Relaxed structures: Fm-3m TaC(100) on Pnma LaScO3(100)

9 cells of TaC(100) on 2 of LaScO3(100), with [02-1] along [01-1]; the film is strained by +4.5% and −1.8% in the plane and −0.2% along its normal. The learned potential PET-MAD placed the film on the substrate, for up to three pairs of terminations. DFT then relaxed up to 6 Å on each side of the interface, with the rest of the substrate held and the rest of the film rigid, and the same atoms of each slab alone.

The interface (54 C, 28 La, 84 O, 28 Sc and 54 Ta atoms), relaxed in r2SCAN+rVV10:
248
Lattice="5.6724 8.0829 0 -5.6724 8.0829 0 0 0 46.08" pbc="T T F"
O -1.954 3.926 7.014
O -1.954 8.199 7.017
O 3.719 8.199 7.017
O -1.954 12.009 7.014
O 0.506 2.023 7.647
O 0.506 10.106 7.647
La -2.721 6.065 7.732
La 2.951 6.065 7.732
Sc -0.17 3.946 7.952
O -0.401 6.064 8.032
Sc -0.168 8.182 7.954
Sc 5.505 8.182 7.954
La -2.867 10.109 8.044
La 2.805 10.109 8.044
Sc -0.17 12.029 7.952
O -0.401 14.147 8.032
O 1.635 4.442 9.05
O 1.635 12.525 9.05
O -4.037 7.681 9.05
O 1.635 7.681 9.05
O -1.117 3.637 9.666
O -1.114 8.483 9.668
O 4.559 8.483 9.668
O -1.116 11.72 9.666
La 0.099 6.063 10.494
La 0.1 14.146 10.494
O -3.396 10.105 10.566
O 2.276 10.105 10.566
Sc 2.807 4.032 10.757
Sc -2.865 8.094 10.756
Sc 2.808 8.094 10.756
Sc 2.807 12.115 10.757
O -2.296 6.063 10.888
O 3.377 6.063 10.888
La -0.053 2.022 11.068
La -0.053 10.105 11.068
O 1.157 4.469 11.954
O -4.516 7.655 11.954
O 1.157 7.655 11.954
O 1.157 12.552 11.954
O -1.68 3.614 12.486
O -1.679 8.51 12.486
O 3.993 8.51 12.486
O -1.68 11.697 12.486
La -2.898 6.062 13.413
La 2.774 6.062 13.413
O 0.564 2.021 13.479
O 0.564 10.104 13.479
Sc 0 0 13.666
Sc 0 4.041 13.666
Sc 0 8.083 13.666
Sc 0 12.124 13.666
O -0.564 6.062 13.854
La -2.774 10.104 13.92
La 2.898 10.104 13.92
O -0.564 14.145 13.854
O 1.68 4.469 14.847
O -3.993 7.655 14.847
O 1.679 7.655 14.847
O 1.68 12.552 14.847
O -1.157 3.614 15.379
O -1.157 8.51 15.379
O 4.516 8.51 15.379
O -1.157 11.697 15.379
La 0.062 6.062 16.306
La 0.062 14.145 16.306
O -3.4 10.104 16.372
O 2.272 10.104 16.372
Sc -2.836 4.041 16.559
Sc 2.836 4.041 16.559
Sc -2.836 8.083 16.559
Sc 2.836 8.083 16.559
O -2.272 6.062 16.747
O 3.4 6.062 16.747
La -0.062 2.021 16.813
La -0.062 10.104 16.813
O 1.157 4.469 17.74
O -4.516 7.655 17.74
O 1.157 7.655 17.74
O 1.157 12.552 17.74
O -1.68 3.614 18.272
O -1.679 8.51 18.272
O 3.993 8.51 18.272
O -1.68 11.697 18.272
La -2.898 6.062 19.199
La 2.774 6.062 19.199
O 0.564 2.021 19.265
O 0.564 10.104 19.265
Sc 0 0 19.453
Sc 0 4.041 19.453
Sc 0 8.083 19.453
Sc 0 12.124 19.453
O -0.564 6.062 19.64
O -0.564 14.145 19.64
La -2.774 10.104 19.706
La 2.898 10.104 19.706
O 1.68 4.469 20.633
O -3.993 7.655 20.633
O 1.679 7.655 20.633
O 1.68 12.552 20.633
O -1.229 3.568 21.048
O -1.166 8.512 21.148
O 4.478 8.513 21.102
O -1.14 11.684 21.169
La 0.093 6.043 22.098
La 0.07 14.211 22.123
O -3.328 10.096 22.22
Sc -2.803 4.078 22.308
Sc -2.839 8.076 22.305
O 2.277 10.135 22.298
Sc -2.81 12.121 22.349
Sc 2.835 8.063 22.362
La -0.078 2.006 22.526
O 3.411 6.049 22.544
O -2.28 6.086 22.462
La -0.098 10.033 22.643
O 1.158 4.404 23.514
O 1.125 7.709 23.51
O -4.547 7.838 23.478
O -1.371 3.66 23.742
O 1.258 12.664 23.765
O 4.16 8.527 23.865
O -1.621 11.62 24.043
O -1.567 8.383 24.126
La -2.674 6.231 24.938
La 2.523 5.909 25.017
O 0.582 10.236 25.124
La 2.946 10.279 25.122
La -3.187 9.83 25.246
Sc -0.131 12.143 25.229
Sc 5.325 7.886 25.449
Sc -0.102 4.076 25.461
Sc 0.253 8.244 25.469
O -0.879 13.972 25.679
O -0.201 1.929 25.761
O 0.057 6.183 25.751
O 2.415 8.098 25.92
O 1.887 3.836 25.975
O -2.11 4.337 26.017
O -4.129 7.604 25.976
C -1.342 11.331 27.751
C 1.153 13.098 27.824
C 2.42 5.935 27.903
C -2.002 6.806 27.896
C 4.944 7.759 27.868
C 0.474 8.605 27.876
C -3.849 9.554 27.946
C 3.02 10.387 27.908
Ta -0.355 1.885 27.99
Ta 2.167 3.743 28.01
C -0.1 4.113 27.954
Ta -2.379 4.543 28.011
Ta 0.133 6.315 28.017
Ta -4.119 7.292 28.015
Ta 2.625 8.16 27.962
Ta -0.999 13.612 27.991
Ta -1.659 9.083 28.121
Ta 0.797 10.825 28.101
Ta 4.924 7.741 30.139
C -1.047 13.588 30.138
C -0.416 1.885 30.157
C 2.101 3.695 30.18
Ta -0.094 4.125 30.171
C -2.314 4.552 30.184
Ta 2.428 5.939 30.163
C 0.209 6.352 30.165
Ta -2.002 6.786 30.184
C -4.199 7.288 30.176
C 2.739 8.166 30.157
Ta 0.553 8.561 30.178
C -1.674 9.07 30.176
Ta -3.912 9.531 30.177
Ta 3.08 10.386 30.164
C 0.837 10.86 30.152
Ta -1.387 11.365 30.163
Ta 1.153 13.136 30.162
Ta 0.839 10.862 32.335
Ta -1.042 13.559 32.341
Ta -0.422 1.883 32.358
Ta 2.107 3.687 32.365
C -0.105 4.131 32.404
Ta -2.316 4.568 32.367
C 2.418 5.926 32.398
Ta 0.208 6.374 32.357
C -1.994 6.822 32.403
Ta -4.204 7.276 32.354
C 4.939 7.718 32.39
Ta 2.731 8.167 32.354
C 0.524 8.617 32.397
Ta -1.675 9.073 32.359
C -3.879 9.521 32.403
C 3.044 10.412 32.397
C -1.362 11.32 32.388
C 1.156 13.11 32.389
C -0.419 1.884 34.599
C 2.102 3.68 34.599
Ta -0.104 4.129 34.599
C -2.31 4.578 34.599
Ta 2.417 5.925 34.599
C 0.211 6.374 34.599
Ta -1.995 6.823 34.599
C -4.201 7.272 34.599
Ta 4.938 7.721 34.599
C 2.732 8.17 34.599
Ta 0.526 8.619 34.599
C -1.68 9.068 34.599
Ta -3.886 9.517 34.599
Ta 3.047 10.415 34.599
C 0.841 10.865 34.599
Ta -1.365 11.314 34.599
Ta 1.156 13.11 34.599
C -1.05 13.559 34.599
Ta -0.42 1.882 36.765
Ta 2.102 3.679 36.765
C -0.105 4.129 36.838
Ta -2.31 4.577 36.765
C 2.416 5.925 36.838
Ta 0.211 6.373 36.765
C -1.996 6.823 36.838
Ta -4.201 7.271 36.765
C 4.937 7.721 36.838
Ta 2.732 8.169 36.765
C 0.525 8.619 36.838
Ta -1.68 9.067 36.765
C -3.887 9.517 36.838
C 3.046 10.415 36.838
Ta 0.841 10.863 36.765
C -1.366 11.313 36.838
C 1.155 13.11 36.838
Ta -1.05 13.558 36.765
Ta -0.101 4.131 38.889
Ta 2.42 5.928 38.889
Ta -1.992 6.826 38.889
Ta 4.941 7.724 38.889
Ta 0.529 8.622 38.889
Ta -3.882 9.52 38.889
Ta 3.05 10.418 38.889
Ta -1.361 11.316 38.889
Ta 1.16 13.112 38.889
C -0.416 1.883 39.098
C 2.105 3.68 39.098
C -2.307 4.578 39.098
C 0.214 6.374 39.098
C -4.197 7.272 39.098
C 2.736 8.17 39.098
C -1.676 9.068 39.098
C 0.845 10.864 39.098
C -1.046 13.559 39.098

The strained slab of Fm-3m TaC(100) alone (54 C and 54 Ta atoms), relaxed in r2SCAN+rVV10:
108
Lattice="5.6724 8.0829 0 -5.6724 8.0829 0 0 0 25.6" pbc="T T F"
C -0.091 4.156 7.196
C 2.43 5.953 7.196
C -1.982 6.851 7.196
C 4.951 7.749 7.196
C 0.539 8.647 7.196
C -3.873 9.545 7.196
C 3.06 10.443 7.196
C -1.352 11.341 7.196
C 1.169 13.137 7.196
Ta -0.406 1.911 7.39
Ta 2.115 3.707 7.39
Ta -2.297 4.605 7.39
Ta 0.224 6.402 7.39
Ta -4.188 7.3 7.39
Ta 2.745 8.198 7.39
Ta -1.667 9.096 7.39
Ta 0.854 10.892 7.39
Ta -1.037 13.586 7.39
C -0.406 1.911 9.451
C 2.115 3.707 9.451
Ta -0.091 4.156 9.509
C -2.297 4.605 9.451
Ta 2.43 5.953 9.509
C 0.224 6.402 9.451
Ta -1.982 6.851 9.509
C -4.188 7.3 9.451
Ta 4.951 7.749 9.509
C 2.745 8.198 9.451
Ta 0.539 8.647 9.509
C -1.667 9.096 9.451
Ta -3.873 9.545 9.509
Ta 3.06 10.443 9.509
C 0.854 10.892 9.451
Ta -1.352 11.341 9.509
Ta 1.169 13.137 9.509
C -1.037 13.586 9.451
Ta -0.407 1.911 11.662
Ta 2.114 3.708 11.662
C -0.092 4.157 11.71
Ta -2.297 4.606 11.662
C 2.429 5.953 11.71
Ta 0.224 6.402 11.662
C -1.982 6.851 11.71
Ta -4.188 7.3 11.662
C 4.95 7.749 11.71
Ta 2.745 8.198 11.662
C 0.539 8.647 11.71
Ta -1.667 9.096 11.662
C -3.873 9.545 11.71
C 3.06 10.443 11.71
Ta 0.854 10.893 11.662
C -1.352 11.341 11.71
C 1.169 13.138 11.71
Ta -1.037 13.587 11.662
C -0.407 1.911 13.904
C 2.114 3.708 13.904
Ta -0.092 4.157 13.904
C -2.297 4.606 13.904
Ta 2.429 5.953 13.904
C 0.224 6.402 13.904
Ta -1.982 6.851 13.904
C -4.188 7.3 13.904
Ta 4.951 7.749 13.904
C 2.745 8.198 13.904
Ta 0.539 8.647 13.904
C -1.667 9.096 13.904
Ta -3.873 9.545 13.904
Ta 3.06 10.443 13.904
C 0.854 10.892 13.904
Ta -1.352 11.341 13.904
Ta 1.169 13.137 13.904
C -1.037 13.586 13.904
Ta -0.407 1.91 16.069
Ta 2.114 3.706 16.069
C -0.093 4.156 16.143
Ta -2.298 4.604 16.069
C 2.428 5.952 16.143
Ta 0.223 6.401 16.069
C -1.984 6.851 16.143
Ta -4.189 7.299 16.069
C 4.949 7.749 16.143
Ta 2.744 8.197 16.069
C 0.537 8.647 16.143
Ta -1.667 9.095 16.069
C -3.874 9.545 16.143
C 3.059 10.443 16.143
Ta 0.854 10.891 16.069
C -1.353 11.341 16.143
C 1.168 13.137 16.143
Ta -1.037 13.585 16.069
Ta -0.088 4.159 18.193
Ta 2.433 5.955 18.193
Ta -1.979 6.853 18.193
Ta 4.954 7.751 18.193
Ta 0.542 8.649 18.193
Ta -3.87 9.548 18.193
Ta 3.063 10.446 18.193
Ta -1.349 11.344 18.193
Ta 1.172 13.14 18.193
C -0.403 1.911 18.402
C 2.118 3.707 18.402
C -2.294 4.606 18.402
C 0.227 6.402 18.402
C -4.185 7.3 18.402
C 2.748 8.198 18.402
C -1.664 9.096 18.402
C 0.857 10.892 18.402
C -1.033 13.586 18.402
